Relaxed structures from a DFT study of O2 adsorbed on amorphous Al2O3 with 7.2 OH per nm²

They can include metastable forms and reference structures, such as a clean host or a free molecule. Learned potentials proposed many of the starting structures, and made any amorphous part.

A slab (Al36H14O63, net moment 2 μB), relaxed in r2SCAN+rVV10 with the first 52 atoms held:
113
Lattice="10.3634 0 0 -0.0736 10.699 0 0 0 29" pbc="T T F"
H 0.559 4.656 5
H 9.607 0.713 5.199
H 5.632 10.403 5.731
O 0.467 5.129 5.829
O 9.748 10.666 5.761
H 9.216 6.821 6.071
O 5.081 10.394 6.52
H 5.85 3.325 6.611
H 1.074 0.032 6.696
O 8.667 6.339 6.703
O 9.895 2.857 6.856
O 7.309 9.059 6.923
O 7.394 1.112 7.008
O 5.21 2.731 7.013
O 2.407 3.369 7.13
Al 9.449 4.684 7.081
Al 1.776 5.05 7.104
O 2.843 6.349 7.106
Al 8.641 10.293 7.097
O 1.708 0.529 7.281
Al 1.059 2.227 7.485
Al 5.694 1.061 7.626
O 7.882 4.029 7.639
O 9.609 8.793 7.656
Al 8.473 2.212 7.85
Al 5.698 9.097 7.78
Al 8.071 7.673 7.858
O 3.776 9.044 8.201
Al 3.864 3.176 8.336
O 0.419 4.942 8.326
O 9.387 0.712 8.424
Al 3.141 7.388 8.432
O 4.031 1.361 8.509
O 6.329 7.542 8.528
Al 2.936 10.63 8.5
O 5.972 10.427 8.972
Al 6.879 4.149 9.114
O 0.801 2.328 9.245
O 5.134 4.168 9.174
Al 10.305 8.272 9.16
O 1.593 7.613 9.329
O 9.011 7.104 9.36
O 7.605 2.534 9.503
O 2.728 4.054 9.619
Al 0.226 0.58 9.739
O 4.096 6.629 9.674
Al 0.954 4.024 9.782
O 1.936 10.629 9.955
O 7.274 5.504 10.122
Al 5.875 6.843 10.183
O 9.971 9.604 10.252
Al 4.009 4.947 10.604
Al 5.884 10.121 10.641
Al 8.892 5.933 10.7
O 10.056 4.547 10.954
Al 8.014 1.817 11.089
Al 1.989 7.269 11.084
O 9.744 1.329 11.215
O 6.372 8.45 11.192
O 4.386 10.537 11.499
O 6.886 0.552 11.576
O 2.477 5.65 11.568
O 5.235 5.972 11.62
O 0.269 7.424 11.665
Al 2.55 10.398 11.686
O 4.512 3.57 11.771
Al 10.095 9.125 11.897
O 2.733 8.536 12.064
O 7.628 3.122 12.179
O 2.31 1.425 12.325
O 8.614 5.93 12.509
O 0.875 10.227 12.533
Al 0.397 1.207 12.721
Al 3.494 2.586 12.833
Al 6.01 3.334 12.783
Al 9.677 4.362 12.811
Al 7.066 8.507 12.871
Al 5.353 0.233 13.039
O 8.817 8.619 12.963
O 0.304 2.917 13.349
Al 2.268 5.353 13.311
Al 5.13 6.141 13.323
O 5.071 1.909 13.496
O 0.549 5.513 13.536
Al 9.961 7.042 13.461
H 1.251 3.252 13.662
O 2.622 3.737 13.799
O 6.49 7.146 13.804
O 6.628 9.992 13.786
O 9.394 0.932 13.935
O 6.045 4.716 13.917
O 3.494 6.564 13.878
Al 2.853 8.331 13.934
O 3.923 9.954 13.909
Al 7.641 5.632 14.089
O 0.988 8.045 14.177
O 8.65 4.141 14.335
Al 8.043 10.654 14.66
Al 9.145 2.52 14.871
O 8.855 6.741 14.941
H 3.963 10.002 14.881
H 0.85 8.351 15.083
H 8.571 7.584 15.349
O 1.699 0.626 15.413
O 7.588 1.56 15.358
O 3.016 8.594 15.698
O 8.49 9.421 15.797
O 2.637 1.194 15.912
H 6.981 1.769 16.067
O 10.047 2.525 16.331
H 3.093 7.834 16.274
H 0.201 3.29 16.576
H 8.973 9.672 16.587

A slab (Al36H14O63, net moment 2 μB), relaxed in r2SCAN+rVV10 with the first 52 atoms held:
113
Lattice="10.3634 0 0 -0.0736 10.699 0 0 0 29" pbc="T T F"
H 0.559 4.656 5
H 9.607 0.713 5.199
H 5.632 10.403 5.731
O 0.467 5.129 5.829
O 9.748 10.666 5.761
H 9.216 6.821 6.071
O 5.081 10.394 6.52
H 5.85 3.325 6.611
H 1.074 0.032 6.696
O 8.667 6.339 6.703
O 9.895 2.857 6.856
O 7.309 9.059 6.923
O 7.394 1.112 7.008
O 5.21 2.731 7.013
O 2.407 3.369 7.13
Al 9.449 4.684 7.081
Al 1.776 5.05 7.104
O 2.843 6.349 7.106
Al 8.641 10.293 7.097
O 1.708 0.529 7.281
Al 1.059 2.227 7.485
Al 5.694 1.061 7.626
O 7.882 4.029 7.639
O 9.609 8.793 7.656
Al 8.473 2.212 7.85
Al 5.698 9.097 7.78
Al 8.071 7.673 7.858
O 3.776 9.044 8.201
Al 3.864 3.176 8.336
O 0.419 4.942 8.326
O 9.387 0.712 8.424
Al 3.141 7.388 8.432
O 4.031 1.361 8.509
O 6.329 7.542 8.528
Al 2.936 10.63 8.5
O 5.972 10.427 8.972
Al 6.879 4.149 9.114
O 0.801 2.328 9.245
O 5.134 4.168 9.174
Al 10.305 8.272 9.16
O 1.593 7.613 9.329
O 9.011 7.104 9.36
O 7.605 2.534 9.503
O 2.728 4.054 9.619
Al 0.226 0.58 9.739
O 4.096 6.629 9.674
Al 0.954 4.024 9.782
O 1.936 10.629 9.955
O 7.274 5.504 10.122
Al 5.875 6.843 10.183
O 9.971 9.604 10.252
Al 4.009 4.947 10.604
Al 5.884 10.121 10.641
Al 8.892 5.933 10.701
O 10.056 4.546 10.954
Al 8.014 1.817 11.089
Al 1.988 7.268 11.083
O 9.744 1.329 11.215
O 6.372 8.45 11.192
O 4.386 10.537 11.499
O 6.887 0.552 11.576
O 2.476 5.65 11.568
O 5.235 5.972 11.619
O 0.268 7.423 11.663
Al 2.55 10.398 11.685
O 4.512 3.57 11.771
Al 10.095 9.124 11.897
O 2.732 8.536 12.062
O 7.628 3.122 12.179
O 2.309 1.426 12.324
O 8.614 5.929 12.509
O 0.875 10.227 12.533
Al 0.397 1.207 12.721
Al 3.493 2.586 12.833
Al 6.01 3.333 12.784
Al 9.676 4.361 12.811
Al 7.065 8.507 12.871
Al 5.352 0.232 13.04
O 8.816 8.617 12.961
O 0.304 2.916 13.349
Al 2.268 5.353 13.311
Al 5.13 6.14 13.323
O 5.07 1.909 13.495
O 0.548 5.512 13.535
Al 9.961 7.041 13.46
H 1.251 3.252 13.662
O 2.623 3.737 13.8
O 6.49 7.146 13.804
O 6.628 9.991 13.786
O 9.392 0.932 13.934
O 6.045 4.716 13.917
O 3.494 6.564 13.877
Al 2.852 8.331 13.932
O 3.922 9.953 13.908
Al 7.641 5.632 14.09
O 0.988 8.044 14.175
O 8.649 4.141 14.336
Al 8.041 10.655 14.66
Al 9.144 2.519 14.872
O 8.856 6.741 14.941
H 3.961 9.996 14.881
H 0.856 8.336 15.086
H 8.573 7.585 15.348
O 1.7 0.607 15.402
O 7.586 1.56 15.358
O 3.012 8.592 15.698
O 8.488 9.422 15.798
O 2.63 1.179 15.913
H 6.988 1.765 16.077
O 10.043 2.524 16.334
H 3.114 7.832 16.27
H 0.194 3.29 16.584
H 8.995 9.671 16.573

A slab (Al36H14O63, net moment 2 μB), relaxed in r2SCAN+rVV10 with the first 52 atoms held:
113
Lattice="10.3634 0 0 -0.0736 10.699 0 0 0 29" pbc="T T F"
H 0.559 4.656 5
H 9.607 0.713 5.199
H 5.632 10.403 5.731
O 0.467 5.129 5.829
O 9.748 10.666 5.761
H 9.216 6.821 6.071
O 5.081 10.394 6.52
H 5.85 3.325 6.611
H 1.074 0.032 6.696
O 8.667 6.339 6.703
O 9.895 2.857 6.856
O 7.309 9.059 6.923
O 7.394 1.112 7.008
O 5.21 2.731 7.013
O 2.407 3.369 7.13
Al 9.449 4.684 7.081
Al 1.776 5.05 7.104
O 2.843 6.349 7.106
Al 8.641 10.293 7.097
O 1.708 0.529 7.281
Al 1.059 2.227 7.485
Al 5.694 1.061 7.626
O 7.882 4.029 7.639
O 9.609 8.793 7.656
Al 8.473 2.212 7.85
Al 5.698 9.097 7.78
Al 8.071 7.673 7.858
O 3.776 9.044 8.201
Al 3.864 3.176 8.336
O 0.419 4.942 8.326
O 9.387 0.712 8.424
Al 3.141 7.388 8.432
O 4.031 1.361 8.509
O 6.329 7.542 8.528
Al 2.936 10.63 8.5
O 5.972 10.427 8.972
Al 6.879 4.149 9.114
O 0.801 2.328 9.245
O 5.134 4.168 9.174
Al 10.305 8.272 9.16
O 1.593 7.613 9.329
O 9.011 7.104 9.36
O 7.605 2.534 9.503
O 2.728 4.054 9.619
Al 0.226 0.58 9.739
O 4.096 6.629 9.674
Al 0.954 4.024 9.782
O 1.936 10.629 9.955
O 7.274 5.504 10.122
Al 5.875 6.843 10.183
O 9.971 9.604 10.252
Al 4.009 4.947 10.604
Al 5.888 10.122 10.643
Al 8.891 5.934 10.703
O 10.053 4.546 10.953
Al 8.017 1.817 11.088
Al 1.989 7.267 11.082
O 9.746 1.329 11.211
O 6.371 8.448 11.194
O 4.388 10.534 11.502
O 6.891 0.553 11.576
O 2.476 5.649 11.568
O 5.234 5.972 11.62
O 0.267 7.422 11.663
Al 2.552 10.396 11.688
O 4.514 3.567 11.767
Al 10.093 9.124 11.897
O 2.735 8.533 12.062
O 7.64 3.123 12.181
O 2.308 1.427 12.324
O 8.609 5.926 12.515
O 0.878 10.224 12.533
Al 0.398 1.204 12.712
Al 3.494 2.587 12.831
Al 6.015 3.332 12.777
Al 9.665 4.358 12.81
Al 7.062 8.502 12.874
Al 5.343 0.232 13.046
O 8.812 8.62 12.96
O 0.299 2.913 13.348
Al 2.267 5.352 13.311
Al 5.131 6.137 13.324
O 5.073 1.911 13.496
O 0.547 5.506 13.531
Al 9.96 7.035 13.455
H 1.245 3.25 13.659
O 2.622 3.736 13.799
O 6.488 7.143 13.814
O 6.617 9.988 13.787
O 9.398 0.919 13.924
O 6.046 4.71 13.909
O 3.494 6.563 13.879
Al 2.849 8.331 13.932
O 3.883 9.986 13.908
Al 7.64 5.629 14.116
O 0.987 8.039 14.171
O 8.654 4.135 14.348
Al 8.044 10.648 14.652
Al 9.168 2.509 14.864
O 8.869 6.747 14.938
H 3.89 10.053 14.88
H 0.848 8.336 15.079
H 8.585 7.591 15.348
O 7.608 1.556 15.36
O 3.006 8.605 15.692
O 8.485 9.415 15.793
H 7.001 1.77 16.069
O 10.101 2.473 16.304
H 3.078 7.855 16.281
H 0.337 3.184 16.521
H 8.993 9.667 16.566
O 6.905 5.337 16.691
O 7.112 4.252 17.171

A slab (Al36H14O63, net moment 2 μB), relaxed in r2SCAN+rVV10 with the first 52 atoms held:
113
Lattice="10.3634 0 0 -0.0736 10.699 0 0 0 29" pbc="T T F"
H 0.559 4.656 5
H 9.607 0.713 5.199
H 5.632 10.403 5.731
O 0.467 5.129 5.829
O 9.748 10.666 5.761
H 9.216 6.821 6.071
O 5.081 10.394 6.52
H 5.85 3.325 6.611
H 1.074 0.032 6.696
O 8.667 6.339 6.703
O 9.895 2.857 6.856
O 7.309 9.059 6.923
O 7.394 1.112 7.008
O 5.21 2.731 7.013
O 2.407 3.369 7.13
Al 9.449 4.684 7.081
Al 1.776 5.05 7.104
O 2.843 6.349 7.106
Al 8.641 10.293 7.097
O 1.708 0.529 7.281
Al 1.059 2.227 7.485
Al 5.694 1.061 7.626
O 7.882 4.029 7.639
O 9.609 8.793 7.656
Al 8.473 2.212 7.85
Al 5.698 9.097 7.78
Al 8.071 7.673 7.858
O 3.776 9.044 8.201
Al 3.864 3.176 8.336
O 0.419 4.942 8.326
O 9.387 0.712 8.424
Al 3.141 7.388 8.432
O 4.031 1.361 8.509
O 6.329 7.542 8.528
Al 2.936 10.63 8.5
O 5.972 10.427 8.972
Al 6.879 4.149 9.114
O 0.801 2.328 9.245
O 5.134 4.168 9.174
Al 10.305 8.272 9.16
O 1.593 7.613 9.329
O 9.011 7.104 9.36
O 7.605 2.534 9.503
O 2.728 4.054 9.619
Al 0.226 0.58 9.739
O 4.096 6.629 9.674
Al 0.954 4.024 9.782
O 1.936 10.629 9.955
O 7.274 5.504 10.122
Al 5.875 6.843 10.183
O 9.971 9.604 10.252
Al 4.009 4.947 10.604
Al 5.885 10.122 10.642
Al 8.89 5.932 10.699
O 10.056 4.548 10.953
Al 8.015 1.816 11.089
Al 1.991 7.269 11.084
O 9.744 1.326 11.218
O 6.372 8.449 11.191
O 4.386 10.536 11.499
O 6.89 0.551 11.575
O 2.475 5.649 11.566
O 5.237 5.97 11.617
O 0.274 7.43 11.671
Al 2.55 10.397 11.689
O 4.51 3.571 11.773
Al 10.093 9.129 11.897
O 2.739 8.534 12.063
O 7.627 3.12 12.179
O 2.306 1.427 12.321
O 8.616 5.935 12.507
O 0.877 10.226 12.537
Al 0.399 1.207 12.723
Al 3.49 2.586 12.833
Al 6.009 3.333 12.784
Al 9.678 4.366 12.81
Al 7.066 8.509 12.871
Al 5.344 0.233 13.042
O 8.817 8.623 12.964
O 0.301 2.917 13.348
Al 2.269 5.35 13.31
Al 5.133 6.137 13.321
O 5.067 1.91 13.497
O 0.55 5.514 13.537
Al 9.967 7.046 13.462
H 1.247 3.25 13.667
O 2.619 3.734 13.801
O 6.49 7.147 13.802
O 6.619 9.992 13.784
O 9.401 0.928 13.947
O 6.049 4.716 13.917
O 3.498 6.556 13.872
Al 2.862 8.325 13.931
O 3.897 9.974 13.907
Al 7.643 5.636 14.087
O 1 8.043 14.187
O 8.65 4.146 14.332
Al 8.035 10.656 14.659
Al 9.144 2.525 14.868
O 8.858 6.747 14.94
H 3.921 10.034 14.879
H 0.886 8.283 15.116
O 7.583 1.567 15.349
H 8.567 7.592 15.342
O 1.789 0.638 15.488
O 3.054 8.557 15.695
O 8.451 9.418 15.801
H 6.981 1.776 16.063
H 3.208 7.79 16.245
O 1.065 10.668 16.249
O 10.043 2.553 16.329
H 0.15 3.346 16.58
H 8.974 9.656 16.568

A slab (Al36H14O63), relaxed in r2SCAN+rVV10 with the first 52 atoms held:
113
Lattice="10.3634 0 0 -0.0736 10.699 0 0 0 29" pbc="T T F"
H 0.559 4.656 5
H 9.607 0.713 5.199
H 5.632 10.403 5.731
O 0.467 5.129 5.829
O 9.748 10.666 5.761
H 9.216 6.821 6.071
O 5.081 10.394 6.52
H 5.85 3.325 6.611
H 1.074 0.032 6.696
O 8.667 6.339 6.703
O 9.895 2.857 6.856
O 7.309 9.059 6.923
O 7.394 1.112 7.008
O 5.21 2.731 7.013
O 2.407 3.369 7.13
Al 9.449 4.684 7.081
Al 1.776 5.05 7.104
O 2.843 6.349 7.106
Al 8.641 10.293 7.097
O 1.708 0.529 7.281
Al 1.059 2.227 7.485
Al 5.694 1.061 7.626
O 7.882 4.029 7.639
O 9.609 8.793 7.656
Al 8.473 2.212 7.85
Al 5.698 9.097 7.78
Al 8.071 7.673 7.858
O 3.776 9.044 8.201
Al 3.864 3.176 8.336
O 0.419 4.942 8.326
O 9.387 0.712 8.424
Al 3.141 7.388 8.432
O 4.031 1.361 8.509
O 6.329 7.542 8.528
Al 2.936 10.63 8.5
O 5.972 10.427 8.972
Al 6.879 4.149 9.114
O 0.801 2.328 9.245
O 5.134 4.168 9.174
Al 10.305 8.272 9.16
O 1.593 7.613 9.329
O 9.011 7.104 9.36
O 7.605 2.534 9.503
O 2.728 4.054 9.619
Al 0.226 0.58 9.739
O 4.096 6.629 9.674
Al 0.954 4.024 9.782
O 1.936 10.629 9.955
O 7.274 5.504 10.122
Al 5.875 6.843 10.183
O 9.971 9.604 10.252
Al 4.009 4.947 10.604
Al 5.889 10.12 10.64
Al 8.893 5.94 10.708
O 10.06 4.551 10.961
Al 8.01 1.819 11.089
Al 1.977 7.263 11.086
O 9.741 1.34 11.193
O 6.371 8.445 11.187
O 4.383 10.528 11.484
O 6.892 0.548 11.575
O 2.469 5.643 11.566
O 5.232 5.973 11.625
O 0.251 7.414 11.664
Al 2.549 10.385 11.695
O 4.503 3.575 11.774
Al 10.088 9.117 11.898
O 2.717 8.525 12.071
O 7.621 3.117 12.191
O 2.294 1.431 12.301
O 8.611 5.92 12.524
O 0.867 10.227 12.534
Al 0.394 1.211 12.68
Al 3.48 2.583 12.819
Al 6.001 3.333 12.786
Al 9.688 4.38 12.817
Al 7.051 8.497 12.866
Al 5.311 0.229 13.038
O 8.802 8.621 12.965
O 0.294 2.913 13.344
Al 2.268 5.352 13.31
Al 5.119 6.145 13.332
O 5.056 1.91 13.49
O 0.555 5.532 13.549
Al 9.955 7.054 13.494
H 1.263 3.248 13.658
O 9.353 0.916 13.85
O 2.592 3.722 13.79
O 6.486 7.141 13.807
O 6.583 9.98 13.778
O 6.04 4.713 13.922
O 3.476 6.567 13.874
O 3.83 10.029 13.873
Al 2.818 8.337 13.957
Al 7.636 5.62 14.101
O 0.948 8.085 14.217
O 8.672 4.13 14.364
Al 8.003 10.676 14.601
Al 9.185 2.49 14.799
H 3.781 10.13 14.843
H 0.69 8.698 14.93
O 8.843 6.72 14.955
O 7.619 1.566 15.357
H 8.575 7.551 15.397
O 3.099 8.663 15.672
O 8.468 9.392 15.729
H 7.081 1.743 16.128
O 10.242 2.206 16.151
H 0.26 0.467 16.269
H 2.656 8.177 16.366
O 0.213 10.175 16.353
H 0.428 2.875 16.557
O 9.252 9.912 16.829

A slab (Al36H14O63, net moment 2 μB), relaxed in r2SCAN+rVV10 with the first 52 atoms held:
113
Lattice="10.3634 0 0 -0.0736 10.699 0 0 0 29" pbc="T T F"
H 0.56 4.66 5
H 9.61 0.71 5.2
H 5.63 10.4 5.73
O 0.47 5.13 5.83
O 9.75 10.67 5.76
H 9.22 6.82 6.07
O 5.08 10.39 6.52
H 5.85 3.32 6.61
H 1.07 0.03 6.7
O 8.67 6.34 6.7
O 9.9 2.86 6.86
O 7.31 9.06 6.92
O 7.39 1.11 7.01
O 5.21 2.73 7.01
O 2.41 3.37 7.13
Al 9.45 4.68 7.08
Al 1.78 5.05 7.1
O 2.84 6.35 7.11
Al 8.64 10.29 7.1
O 1.71 0.53 7.28
Al 1.06 2.23 7.48
Al 5.69 1.06 7.63
O 7.88 4.03 7.64
O 9.61 8.79 7.66
Al 8.47 2.21 7.85
Al 5.7 9.1 7.78
Al 8.07 7.67 7.86
O 3.78 9.04 8.2
Al 3.86 3.18 8.34
O 0.42 4.94 8.33
O 9.39 0.71 8.42
Al 3.14 7.39 8.43
O 4.03 1.36 8.51
O 6.33 7.54 8.53
Al 2.94 10.63 8.5
O 5.97 10.43 8.97
Al 6.88 4.15 9.11
O 0.8 2.33 9.24
O 5.13 4.17 9.17
Al 10.3 8.27 9.16
O 1.59 7.61 9.33
O 9.01 7.1 9.36
O 7.6 2.53 9.5
O 2.73 4.05 9.62
Al 0.23 0.58 9.74
O 4.1 6.63 9.67
Al 0.95 4.02 9.78
O 1.94 10.63 9.96
O 7.27 5.5 10.12
Al 5.88 6.84 10.18
O 9.97 9.6 10.25
Al 4.01 4.95 10.6
Al 5.89 10.122 10.641
Al 8.888 5.929 10.703
O 10.05 4.542 10.953
Al 8.019 1.816 11.085
Al 1.987 7.267 11.082
O 9.748 1.328 11.209
O 6.375 8.448 11.19
O 4.39 10.531 11.502
O 6.893 0.553 11.574
O 2.477 5.649 11.566
O 5.235 5.974 11.617
O 0.266 7.421 11.664
Al 2.554 10.394 11.692
O 4.517 3.568 11.765
Al 10.093 9.123 11.896
O 2.735 8.531 12.064
O 7.644 3.123 12.18
O 2.309 1.425 12.326
O 8.607 5.924 12.515
O 0.878 10.223 12.533
Al 0.398 1.203 12.713
Al 3.495 2.588 12.828
Al 6.018 3.332 12.775
Al 9.661 4.355 12.81
Al 7.062 8.502 12.871
Al 5.342 0.231 13.046
O 8.813 8.62 12.961
O 0.298 2.912 13.346
Al 2.266 5.351 13.308
Al 5.132 6.136 13.321
O 5.074 1.911 13.493
O 0.546 5.505 13.529
Al 9.961 7.033 13.453
H 1.244 3.249 13.657
O 2.621 3.734 13.795
O 6.488 7.145 13.81
O 6.617 9.988 13.785
O 9.397 0.917 13.923
O 6.048 4.71 13.906
O 3.494 6.561 13.877
Al 2.85 8.328 13.932
O 3.881 9.988 13.909
Al 7.639 5.628 14.118
O 0.988 8.037 14.172
O 8.654 4.136 14.353
Al 8.042 10.648 14.651
Al 9.17 2.508 14.866
O 8.869 6.748 14.938
H 3.887 10.059 14.88
H 0.841 8.348 15.075
H 8.588 7.597 15.339
O 7.61 1.555 15.362
O 3.018 8.6 15.692
O 8.479 9.413 15.793
H 6.996 1.771 16.064
O 10.116 2.459 16.296
H 3.048 7.851 16.285
H 0.331 3.182 16.53
O 6.571 5.834 16.635
H 8.976 9.666 16.572
O 6.598 6.905 17.188
